Relaxed crystal structures

Na3BN2 (P42/mnm), relaxed in r2SCAN:
{"group": "P4_2/mnm", "cell": {"a": 5.239, "c": 6.013}, "sites": [["B", "2a", 0, 0, 0], ["Na", "2b", 0, 0, 0.5], ["Na", "4d", 0, 0.5, 0.25], ["N", "4f", 0.1821, 0.1821, 0]]}

Na2LiBN2 (P42/mnm), relaxed in r2SCAN:
{"group": "P4_2/mnm", "cell": {"a": 4.755, "c": 6.763}, "sites": [["B", "2a", 0, 0, 0], ["Li", "2b", 0, 0, 0.5], ["Na", "4d", 0, 0.5, 0.25], ["N", "4f", 0.2011, 0.2011, 0]]}
